Relaxed point defects in GeAl2Te2 (P3m1)

Each is one defect in a periodic cell, named by the atoms that it adds and removes. Nearby atoms may have rearranged, and its site needn't be the most stable one. Unless it was free, the lattice is the bulk crystal's, which may come from another functional.

One Te vacancy (Al28Ge14Te27), relaxed in r2SCAN+rVV10:
69
Lattice="8.1189 7.0311 0 -18.2674 -3.5156 0 -4.0594 0 20.5748" pbc="T T T"
Ge -14.212 -1.171 0.401
Ge -10.149 -1.173 0.406
Ge -8.122 2.339 0.395
Ge -4.061 2.337 0.4
Ge -0.004 2.344 0.395
Ge 2.027 5.86 0.395
Ge 6.081 5.857 0.393
Al -8.121 2.339 2.847
Al -4.057 2.337 2.85
Al -0.006 2.347 2.846
Al 2.027 5.866 2.847
Al 6.079 5.855 2.845
Al -14.21 -1.168 2.852
Al -10.149 -1.171 2.858
Te -12.182 0.001 4.118
Te -8.12 0.001 4.12
Te -4.063 -0.003 4.12
Te -10.158 3.513 4.097
Te -6.089 3.512 4.101
Te -2.034 3.514 4.117
Te 2.023 3.523 4.104
Te -16.235 -2.343 7.513
Te -14.23 1.164 7.811
Te -10.116 1.186 7.8
Te -6.08 1.198 7.813
Te -2.009 1.154 7.81
Te -4.081 4.707 7.799
Te -0.002 4.656 7.803
Al 2.023 3.378 9.001
Al -10.021 3.576 8.998
Al -6.197 3.595 8.999
Al -12.161 0.031 9.066
Al -8.095 -0.026 9.067
Al -4.055 -0.001 9.072
Al -2.061 3.512 9.067
Al -16.255 -0.463 11.575
Al -8.051 -0.063 11.621
Al -4.052 -0.002 11.62
Al -12.149 0.087 11.621
Al -2.114 3.494 11.622
Al -9.735 3.728 11.571
Al -6.471 3.77 11.573
Te -14.322 1.078 12.814
Te -1.881 1.111 12.81
Te -10.035 1.292 12.817
Te -6.102 1.326 12.808
Te 0.05 4.539 12.818
Te -4.208 4.724 12.82
Te -18.261 -1.18 16.415
Te -14.222 -1.176 16.414
Te -10.153 -1.171 16.398
Te -12.187 2.34 16.412
Te -4.055 2.344 16.412
Te -8.119 2.356 16.414
Te 2.025 5.864 16.409
Al -20.296 -2.347 17.681
Al -16.239 -2.344 17.699
Al -14.216 1.17 17.679
Al -10.149 1.172 17.671
Al -6.089 1.176 17.675
Al -4.061 4.69 17.674
Al -0.005 4.688 17.67
Ge -20.296 -2.346 20.147
Ge -14.212 1.169 20.145
Ge -10.148 1.171 20.138
Ge -6.089 1.171 20.141
Ge -4.06 4.689 20.142
Ge -0.004 4.685 20.138
Ge -16.237 -2.346 20.16
